Relaxed structures from a DFT study of an O vacancy near the interface of amorphous Al2O3 on amorphous InGaZnO4

They can include metastable forms and reference structures, such as a clean host or a free molecule. Learned potentials proposed many of the starting structures, and made any amorphous part.

A periodic cell (Al104Ga40In40O315Zn40, charge +1, net moment 1 μB), relaxed in HSE06:
539
Lattice="11 11 0 -11 11 0 0 0 25.6374" pbc="T T T"
O 0.163 9.985 0.13
O -3.445 9.456 0.236
Ga -2.704 3.712 0.283
O 0.23 20.925 0.279
O 7.407 9.107 0.378
In 2.56 14.956 0.419
In 2.651 4.05 0.517
O -5.328 7.188 0.615
Zn -4.067 11.254 0.623
Zn 3.515 11.618 0.637
Ga -3.024 14.665 0.617
Zn 6.477 10.729 0.694
Zn -7.455 11.596 0.675
In -7.437 7.508 1.044
O -2.096 5.315 1.061
In -0.15 6.104 1.052
In 3.139 7.703 1.125
O 1.125 7.801 1.053
In -1.62 9.058 1.064
O -2.085 16.239 1.141
Ga 5.678 16.314 1.06
O 1.396 18.718 1.138
In -1.636 20.024 1.129
O -4.863 14.147 1.208
O 5.872 14.21 1.205
O 3.822 16.38 1.239
In -0.058 17.114 1.165
O 3.785 5.692 1.252
Zn -0.096 13.929 1.522
O -1.867 2.688 1.605
Zn 0.038 2.903 1.63
O -7.648 9.844 1.573
O 3.235 9.835 1.593
O 3.019 13.244 1.614
O -7.861 13.304 1.64
Ga 5.471 6.309 1.698
Zn 1.354 10.065 1.734
O 0.37 11.95 1.679
O -1.964 13.607 1.748
O 0.431 0.971 1.768
Zn -9.518 9.652 1.836
O 0.949 4.529 2.154
O 0.861 15.459 2.206
O 5.567 11.26 2.271
O -5.134 11.257 2.36
O -1.312 7.485 2.51
O -2.185 10.531 2.513
O 8.853 10.473 2.591
Ga 5.865 13.042 2.554
Ga -5.101 13.075 2.608
O -1.326 18.477 2.609
O -4.623 5.555 2.847
O 4.527 7.687 2.828
Zn -2.553 5.777 2.958
O -6.694 7.699 3.039
Zn -2.458 16.765 2.993
Ga -0.658 11.33 3.09
Ga 10.425 11.278 3.124
O -4.555 16.792 3.182
In -6.683 9.871 3.438
In 4.32 9.921 3.445
Ga -8.081 13.047 3.437
Ga 2.887 13.025 3.42
Zn -2.128 2.797 3.507
O 0.428 9.763 3.463
O 0.454 20.7 3.52
O 1.28 6.784 3.637
Zn -2.118 13.843 3.651
O 1.124 17.698 3.707
O 7.218 12.886 3.772
Ga 1.423 4.917 3.932
Ga -0.126 7.966 3.854
O -3.807 13.022 3.926
O 4.66 13.606 3.875
O -6.321 13.682 3.893
Zn 5.046 15.614 3.98
Ga 1.393 15.854 3.951
Ga -0.185 18.947 4.007
O 2.908 11.342 4.099
O -8.041 11.363 4.107
Zn 3.121 7.081 4.232
In -3.605 10.856 4.157
Zn -5.866 15.652 4.19
O 1.693 3.038 4.335
O -1.68 4.489 4.257
In -4.983 7.288 4.259
O -1.686 15.556 4.344
Zn 2.93 18.106 4.267
O -4.95 9.333 4.416
O 6.117 9.441 4.36
In 7.589 10.883 4.354
O 1.707 13.997 4.378
O -0.879 1.414 4.537
O 3.306 5.171 4.534
O -0.834 12.454 4.526
O 3.267 16.16 4.54
In 6.228 7.45 4.637
O -3.093 6.851 4.965
O 3.134 8.816 5.019
Zn 1.658 10.121 5
Zn -9.317 10.174 5.023
O -7.959 8.822 5.128
O -2.958 17.94 5.338
O -2.208 10.07 5.526
Ga -5.237 13.342 5.543
Ga 5.717 13.344 5.536
O 6.236 15.123 5.502
Zn 0.123 2.942 5.612
O -0.338 8.074 5.645
Zn 0.181 13.938 5.688
O -4.728 15.142 5.672
O 0.901 4.936 5.825
O 8.871 10.085 5.772
O -0.232 19.09 5.802
In -2.735 4.974 5.944
O 0.905 15.882 5.866
O -4.429 11.787 5.967
O 6.653 11.873 6.04
O -5.892 6.794 6.122
In -2.594 15.987 6.121
O 5.016 6.818 6.181
In 2.801 4.005 6.348
In 2.827 15.008 6.339
In -2.322 8.2 6.496
In -1.194 11.536 6.522
O -6.846 13.292 6.572
O 4.145 13.285 6.573
Zn 0.312 6.557 6.676
O 0.875 10.704 6.702
O -10.045 10.725 6.756
In 9.91 11.534 6.782
Zn 0.415 17.498 6.764
In -2.123 19.231 6.845
In -7.045 8.277 6.932
In 3.838 8.309 6.972
O -1.263 13.622 7.04
O -1.246 2.623 7.072
Zn -8.229 11.911 7.105
Zn 2.748 11.911 7.112
O 1.49 2.538 7.153
O 1.516 13.521 7.196
O -1.574 6.315 7.334
O -6.798 10.361 7.321
O 4.163 10.379 7.304
Zn -5.339 5.391 7.418
Zn -5.316 16.349 7.456
O -1.403 17.212 7.514
O 1.76 7.728 7.598
O 1.872 18.639 7.617
In -4.587 10.779 7.709
O -3.543 4.46 7.789
O -3.894 8.775 7.798
In 6.494 10.825 7.796
O 7.101 8.802 7.88
O -3.502 15.461 7.913
Ga 0.925 20.236 7.88
O 3.997 4.468 7.98
Ga 0.845 9.334 7.961
O 4.01 15.475 7.979
O -2.528 11.419 8.176
O 8.507 11.443 8.402
In 8.096 13.593 8.544
Ga 4.409 13.714 8.547
O -0.775 19.911 8.524
O 6.088 12.915 8.649
In -2.886 13.544 8.557
Ga -6.571 13.702 8.551
O -0.825 9.074 8.697
O -4.897 12.888 8.666
In 0.274 3.066 8.791
In 0.283 14.005 8.826
Zn -2.422 5.573 8.991
O -6.739 8.302 9.046
O 4.218 8.335 9.062
O -7.64 12.153 9.096
O 3.347 12.174 9.116
Zn -2.31 16.47 9.132
Ga -7.079 10.188 9.205
Ga 3.919 10.236 9.198
O -5.043 6.083 9.317
O 5.898 6.114 9.312
O -0.013 1.081 9.41
O -8.986 9.736 9.354
O 2.01 9.77 9.376
O 0 12.059 9.511
O -1.518 3.865 9.632
Zn 2.28 7.618 9.613
In -4.66 8.124 9.643
Zn 2.3 18.565 9.595
In 6.314 8.127 9.687
O -1.504 14.731 9.697
O -5.262 10.369 9.807
O 5.699 10.426 9.843
O 1.662 3.921 10.037
In -1.603 10.919 10.02
O 1.689 14.905 10.028
Zn -9.317 11.518 10.058
Ga -0.977 18.931 10.112
O -2.646 7.088 10.242
Ga -0.979 7.931 10.202
Zn 1.694 11.513 10.156
O -2.63 18.053 10.252
Ga 4.705 5.282 10.402
O 0.519 6.945 10.425
In 9.426 11.23 10.438
O -6.492 14.43 10.373
O 4.535 14.423 10.383
Ga 4.736 16.283 10.415
O 0.515 17.94 10.427
Zn -4.85 12.232 10.568
Zn 6.061 12.355 10.57
O -2.897 12.48 10.617
O 7.994 12.74 10.667
O 3.219 6.412 10.794
O 3.252 17.413 10.788
Ga 2.861 3.023 11.187
Ga 2.879 14.03 11.205
O -1.243 20.377 11.286
O -1.233 9.386 11.369
In 1.226 5.355 11.65
In 1.195 16.319 11.619
In -1.819 3.075 11.705
O -8.839 12.408 11.665
O 2.188 12.426 11.724
In -1.794 13.814 11.778
O 3.4 9.335 11.868
O -7.589 9.363 11.86
Zn -3.473 6.371 12.004
Ga -6.754 7.516 12.006
Ga 4.234 7.506 12.004
O -5.077 8.469 11.992
O 5.91 8.468 11.958
Zn -3.433 17.257 11.985
O -5.549 5.929 12.072
O 5.449 5.921 12.058
O -5.74 12.217 12.25
O -0.036 3.73 12.306
O 5.243 12.212 12.276
O -0.033 14.662 12.282
Zn -5.983 10.326 12.429
Zn 5.014 10.322 12.388
O -2.872 15.502 12.412
O -0.889 1.039 12.494
O 2.838 4.226 12.548
O -2.899 4.633 12.462
O 2.851 15.262 12.533
O -0.863 12.06 12.821
Ga 0.912 1.243 12.982
Ga 0.96 12.271 13.072
Ga -1.197 19.901 13.077
Ga -1.192 8.977 13.186
O -2.695 18.745 13.221
O -2.685 7.791 13.272
Ga -8.713 9.111 13.325
Ga 2.301 9.096 13.349
Zn 4.357 4.88 13.449
O 0.543 19.263 13.417
O 3.27 7.333 13.534
O 0.551 8.289 13.472
Zn 4.362 15.885 13.466
O 3.26 18.366 13.524
O 0.61 5.637 13.686
Ga -5.057 13.03 13.711
Ga 5.968 13.018 13.713
O 0.59 16.599 13.652
Ga 6.691 8.421 13.772
Ga -4.304 8.452 13.817
O -3.205 13.17 13.796
O 7.828 13.198 13.781
O -9.519 10.738 13.89
O 1.58 10.753 13.906
O -5.114 14.835 14.048
O 5.884 14.814 14.037
Al 0.062 4.022 14.106
Al -3.262 4.09 14.096
O -4.757 10.198 14.101
O 6.262 10.171 14.078
Al -3.231 15.041 14.076
Al 0.07 14.983 14.066
O 0.854 2.435 14.332
O 1.018 13.523 14.363
O 9.498 9.969 14.534
Al 0.648 17.973 14.647
Al 0.648 7.003 14.708
O -1.493 9.941 14.7
In -1.689 12.059 14.829
In 9.308 12.079 14.769
O -1.578 3.856 14.862
O -1.545 14.799 14.859
O -3.556 5.601 15.073
O -7.929 9.238 15.116
O 3.143 9.222 15.12
O -3.515 16.557 15.056
O -5.276 7.621 15.248
O 5.75 7.578 15.225
Al -7.374 7.515 15.336
Al 3.657 7.492 15.341
O 4.13 5.675 15.363
O 5.345 12.439 15.394
O -5.698 12.451 15.387
O 4.123 16.705 15.354
Al -9.113 10.428 15.644
Al 1.983 10.445 15.636
O -0.812 18.242 15.577
O -0.783 7.247 15.69
Al -4.828 10.94 15.701
Al 6.197 10.91 15.68
O 1.965 17.772 15.748
O 3.05 3.375 15.812
O 1.991 6.772 15.784
O 3.085 14.409 15.849
Al -5.164 16.644 15.819
Al -5.187 5.716 15.862
O 0.671 4.251 16.042
Al -1.194 19.979 15.991
Al 1.37 2.504 16.07
Al 2.453 5.032 16.082
Al -2.363 6.505 16.067
Al 1.424 13.524 16.104
O 0.676 15.266 16.125
Al 2.454 16.053 16.096
Al -2.353 17.481 16.069
Al -1.156 8.983 16.197
O -3.195 11.333 16.245
O 7.841 11.3 16.216
O -8.813 11.98 16.312
O 2.272 11.998 16.317
O -2.834 8.243 16.373
O 8.188 8.247 16.355
O 0.529 9.661 16.355
Al -6.428 13.747 16.426
Al 4.611 13.764 16.412
O 0.414 20.66 16.392
O -0.52 1.873 16.454
O -0.451 12.875 16.491
Al -1.218 3.569 16.671
Al -1.157 14.581 16.683
O 5.547 9.727 16.8
O -5.489 9.759 16.815
O -5.26 15.076 16.802
O 5.738 15.113 16.786
Al -4.506 8.223 16.946
Al 6.511 8.186 16.924
O -2.086 5.147 17.207
O -2.905 13.823 17.246
O 8.05 13.811 17.243
O -2.045 16.149 17.219
O 3.973 7.647 17.309
O -7.06 7.669 17.286
O -4.373 6.393 17.396
O -4.322 17.358 17.361
Al -3.731 4.334 17.629
Al -3.708 15.327 17.627
O -8.322 10.151 17.702
O 2.769 10.168 17.72
Al -6.849 9.317 17.836
Al 7.899 12.149 17.765
Al -3.118 12.176 17.79
O 2.515 5.191 17.854
Al 4.212 9.29 17.855
O -6.773 12.907 17.926
O 4.316 12.94 17.928
O 2.518 16.224 17.86
O 1.504 2.574 18.054
Al 1.026 9.59 18.051
Al -8.424 12.027 18.149
Al 2.662 12.057 18.137
O 1.552 13.57 18.067
Al 0.95 20.563 18.109
Al 2.712 6.864 18.317
O -0.854 9.095 18.421
Al 2.739 17.877 18.352
O -0.696 3.517 18.491
O 1.358 7.954 18.546
O -0.667 14.511 18.527
O 6.488 11.515 18.64
O -4.543 11.578 18.649
Al -0.104 12.781 18.63
Al 1.171 15.302 18.641
O 1.366 18.928 18.592
O -0.8 20.079 18.64
Al -0.135 1.8 18.663
Al 1.156 4.296 18.652
O -4.269 8.503 18.718
O 6.722 8.463 18.709
O -1.674 11.814 18.736
O -10.177 11.206 18.84
O 0.879 11.187 18.824
O 9.305 11.828 18.77
O 0.121 5.739 18.885
O 0.133 16.728 18.992
Al -3.798 17.761 19.149
Al -1.552 5.051 19.199
Al -3.801 6.795 19.153
Al -0.313 7.435 19.227
O -3.532 4.743 19.337
O -2.058 6.843 19.302
Al -1.531 16.034 19.257
Al -0.311 18.427 19.332
O -3.544 15.713 19.35
O -2.065 17.808 19.354
Al -5.966 12.498 19.466
Al 5.137 12.507 19.458
O -6.479 9.341 19.606
Al -1.544 10.284 19.595
O 4.564 9.333 19.652
Al 9.496 10.321 19.667
Al 6.388 9.948 19.769
Al -4.652 9.977 19.77
O 3.417 6.757 19.945
O -7.733 11.85 19.902
O 3.361 11.892 19.873
O 3.518 17.72 19.935
O 1.915 4.245 20.347
O 5.905 6.372 20.312
O 1.968 15.214 20.301
O -5.027 6.385 20.374
O 0.471 12.898 20.444
O 6.026 13.785 20.436
O 0.446 1.941 20.453
O 7.993 10.136 20.473
O -3.026 10.196 20.471
O -5.176 13.825 20.463
Al -6.147 7.768 20.727
Al 4.84 7.76 20.73
Al -10.042 11.222 20.732
Al 0.979 11.166 20.693
O -9.012 9.744 20.847
O -5.496 11.334 20.847
Al -4.911 15.623 20.767
Al 6.175 15.619 20.785
O -1.244 4.72 20.927
O 2.117 9.725 20.863
Al 3.776 10.5 20.922
O 5.586 11.332 20.88
O 0.09 7.491 20.953
O -0.546 10.313 21.002
Al -7.298 10.402 20.968
O -1.256 15.707 21.019
Al 3.009 16.453 21.046
Al 2.92 5.516 21.089
O 10.402 10.435 21.127
O 0.062 18.465 21.063
O -4.808 8.787 21.409
Al 1.375 13.983 21.431
Al 1.299 3.022 21.48
O 6.222 8.742 21.485
O 4.413 15.505 21.639
O 4.357 4.71 21.802
Al 0.012 5.809 21.783
Al 1.636 8.152 21.755
Al -4.529 12.603 21.796
Al 6.677 12.656 21.753
Al 0.144 16.74 21.84
Al 1.624 19.179 21.778
O -7.376 8.363 21.966
O 3.66 8.082 22.076
Al -3.456 9.643 22.096
Al 7.627 9.61 22.105
O -2.863 13.225 22.109
O 1.91 17.343 22.087
O 1.763 6.297 22.157
O 8.286 13.384 22.22
Al -2.293 14.965 22.22
O -3.859 15.867 22.235
O -3.841 4.832 22.324
Al -2.126 4.238 22.402
O 2.733 13.355 22.437
O 0.982 11.409 22.498
O -10.004 11.482 22.545
O -8.333 13.488 22.54
O 0.433 4.01 22.619
O 0.685 15.054 22.59
O 3.845 10.869 22.745
Al -0.447 10.23 22.799
O -7.168 10.954 22.765
O -1.989 9.09 22.925
Al 4.163 14.262 22.877
Al -0.405 21.276 22.901
O -1.272 5.975 23.036
O 9.053 9.069 23.024
O -4.104 11.077 22.971
O 7.101 11.131 22.955
Al -6.88 14.38 22.961
O 5.55 13.15 23.087
O -5.454 13.363 23.12
O 0.704 8.844 23.219
Al 2.44 11.799 23.27
Al -8.549 11.873 23.329
O -0.828 16.955 23.302
O 0.704 19.85 23.311
O -6.029 6.484 23.512
Al -6.889 7.96 23.601
Al 5.402 11.083 23.607
Al -4.497 5.772 23.692
Al -1.808 7.484 23.7
Al 4.156 8.118 23.723
Al -5.697 10.86 23.76
Al 8.701 12.75 23.84
Al -2.29 12.771 23.791
O -1.662 14.491 23.845
Al -4.314 16.65 23.777
Al -1.534 18.46 23.756
O -1.038 11.536 24.049
O -3.49 7.181 24.144
O -3.225 18.029 24.12
O -1.65 3.579 24.178
O 5.348 6.835 24.203
O 5.426 9.327 24.224
O 9.983 11.548 24.19
Al -0.011 15.127 24.188
Al 0.135 3.901 24.314
O -5.681 9.151 24.259
O 4.093 14.423 24.639
O -6.91 14.543 24.721
O 2.803 19.072 24.748
Al 6.577 8.105 24.822
O 2.763 8.199 24.768
O 2.088 11.608 24.944
O -4.213 15.326 24.868
Al 0.891 8.471 24.959
O -8.874 11.528 24.983
Al -5.208 13.71 25
O -4.387 4.631 25.086
O 7.502 13.095 25.09
Al 5.753 13.671 25.064
Al 1.032 19.421 25.055
O 1.022 5.133 25.196
O -0.842 7.687 25.167
Al -4.476 8.238 25.181
O 5.214 11.822 25.24
O -5.809 11.856 25.237
O -3.421 12.862 25.153
O 1.002 16.14 25.245
O 0.577 2.561 25.343
O 0.401 13.649 25.25
O -0.748 18.69 25.333
Al 0.334 11.829 25.361
Al 0.421 0.743 25.527
